Relaxed crystal structures

Hf8RuTe6 (Pmmn), relaxed in r2SCAN:
{"group": "Pmmn", "origin": 2, "cell": {"a": 3.768, "b": 26.16, "c": 7.703}, "sites": [["Hf", "2a", 0.25, 0.25, 0.06], ["Hf", "2b", 0.25, 0.75, 0.5696], ["Hf", "4e", 0.25, 0.1507, 0.4465], ["Hf", "4e", 0.25, 0.5518, 0.4389], ["Hf", "4e", 0.25, 0.6815, 0.2332], ["Ru", "2a", 0.25, 0.25, 0.7118], ["Te", "4e", 0.25, 0.0478, 0.2846], ["Te", "4e", 0.25, 0.0932, 0.8003], ["Te", "4e", 0.25, 0.6682, 0.8435]]}

HfGeTe3 (Pnma), relaxed in r2SCANh:
{"group": "Pnma", "cell": {"a": 10.608, "b": 4.015, "c": 15.729}, "sites": [["Hf", "4c", 0.153, 0.25, 0.0464], ["Ge", "4c", 0.0782, 0.25, 0.6445], ["Te", "4c", 0.016, 0.25, 0.8872], ["Te", "4c", 0.1756, 0.25, 0.4818], ["Te", "4c", 0.2735, 0.25, 0.2098]]}

Au3HfTe4 (P-43m), relaxed in r2SCAN:
{"group": "P-43m", "cell": {"a": 6.236}, "sites": [["Au", "3c", 0, 0.5, 0.5], ["Hf", "1b", 0.5, 0.5, 0.5], ["Te", "4e", 0.2388, 0.2388, 0.2388]]}

Au3HfTe4 (C2/m), relaxed in r2SCAN:
{"group": "C2/m", "cell": {"a": 17.613, "b": 4.253, "c": 7.477, "beta": 120.46}, "sites": [["Hf", "2a", 0, 0, 0], ["Au", "2c", 0, 0, 0.5], ["Au", "4i", 0.3812, 0, 0.3676], ["Te", "4i", 0.6093, 0, 0.9829], ["Te", "4i", 0.1416, 0, 0.4422]]}

Th3RuTe2 (C2/m), relaxed in r2SCAN:
{"group": "C2/m", "cell": {"a": 7.595, "b": 12.901, "c": 7.968, "beta": 108.63}, "sites": [["Th", "4i", 0.301, 0, 0.7953], ["Th", "8j", 0.249, 0.3131, 0.7914], ["Ru", "4g", 0, 0.3339, 0], ["Te", "2a", 0, 0, 0], ["Te", "2d", 0, 0.5, 0.5], ["Te", "4h", 0, 0.1544, 0.5]]}

Dy4RuTe (Pnma), relaxed in r2SCAN:
{"group": "Pnma", "cell": {"a": 8.067, "b": 4.013, "c": 19.315}, "sites": [["Dy", "4c", 0.0034, 0.25, 0.0673], ["Dy", "4c", 0.3573, 0.25, 0.9531], ["Dy", "4c", 0.3606, 0.25, 0.1432], ["Dy", "4c", 0.4535, 0.25, 0.714], ["Ru", "4c", 0.2436, 0.25, 0.5501], ["Te", "4c", 0.2436, 0.25, 0.3091]]}

AuRuTe4 (P2/m), relaxed in r2SCAN:
{"group": "P2/m", "cell": {"a": 5.403, "b": 4.05, "c": 7.449, "beta": 91.38}, "sites": [["Au", "1a", 0, 0, 0], ["Ru", "1f", 0, 0.5, 0.5], ["Te", "2m", 0.2873, 0, 0.6101], ["Te", "2n", 0.2185, 0.5, 0.1837]]}

AgRuTe4 (P2/m), relaxed in r2SCAN:
{"group": "P2/m", "cell": {"a": 5.391, "b": 4.104, "c": 7.395, "beta": 90.94}, "sites": [["Ag", "1a", 0, 0, 0], ["Ru", "1f", 0, 0.5, 0.5], ["Te", "2m", 0.2841, 0, 0.6099], ["Te", "2n", 0.2209, 0.5, 0.1829]]}

CdRuTe4 (P2/m), relaxed in r2SCAN:
{"group": "P2/m", "cell": {"a": 5.415, "b": 4.08, "c": 7.687, "beta": 85.72}, "sites": [["Cd", "1a", 0, 0, 0], ["Ru", "1f", 0, 0.5, 0.5], ["Te", "2m", 0.2719, 0, 0.6068], ["Te", "2n", 0.243, 0.5, 0.1905]]}

AuRuTe4 (P2/m), no spin, relaxed in r2SCAN:
{"group": "P2/m", "cell": {"a": 7.449, "b": 4.051, "c": 5.403, "beta": 88.62}, "sites": [["Au", "1a", 0, 0, 0], ["Ru", "1e", 0.5, 0.5, 0], ["Te", "2m", 0.3899, 0, 0.2873], ["Te", "2n", 0.8163, 0.5, 0.2185]]}
